Relaxed crystal structures

LiMg3 (Fm-3m), relaxed in r2SCAN:
{"group": "Fm-3m", "cell": {"a": 6.989}, "sites": [["Li", "4a", 0, 0, 0], ["Mg", "4b", 0.5, 0.5, 0.5], ["Mg", "8c", 0.25, 0.25, 0.25]]}

Mg3Zr (Fm-3m), relaxed in r2SCAN:
{"group": "Fm-3m", "cell": {"a": 7.022}, "sites": [["Zr", "4a", 0, 0, 0], ["Mg", "4b", 0.5, 0.5, 0.5], ["Mg", "8c", 0.25, 0.25, 0.25]]}

LiMg2In (Fm-3m), relaxed in r2SCAN:
{"group": "Fm-3m", "cell": {"a": 6.901}, "sites": [["In", "4a", 0, 0, 0], ["Li", "4b", 0.5, 0.5, 0.5], ["Mg", "8c", 0.25, 0.25, 0.25]]}

Mg3Al (Fm-3m), relaxed in PBEsol:
{"group": "Fm-3m", "cell": {"a": 6.897}, "sites": [["Al", "4a", 0, 0, 0], ["Mg", "4b", 0.5, 0.5, 0.5], ["Mg", "8c", 0.25, 0.25, 0.25]]}

Li2MgSi (F-43m), no spin, relaxed in r2SCAN:
{"group": "F-43m", "cell": {"a": 6.347}, "sites": [["Si", "4a", 0, 0, 0], ["Li", "4b", 0.5, 0.5, 0.5], ["Mg", "4c", 0.25, 0.25, 0.25], ["Li", "4d", 0.75, 0.75, 0.75]]}

LiMg3 (P63/mmc), relaxed in r2SCAN:
{"group": "P6_3/mmc", "cell": {"a": 6.271, "c": 5.06}, "sites": [["Li", "2c", "1/3", "2/3", 0.25], ["Mg", "6h", 0.8316, 0.6632, 0.25]]}

LiMg3 (P4/mmm), relaxed in r2SCAN:
{"group": "P4/mmm", "cell": {"a": 3.423, "c": 7.171}, "sites": [["Li", "1a", 0, 0, 0], ["Mg", "1b", 0, 0, 0.5], ["Mg", "2h", 0.5, 0.5, 0.2317]]}
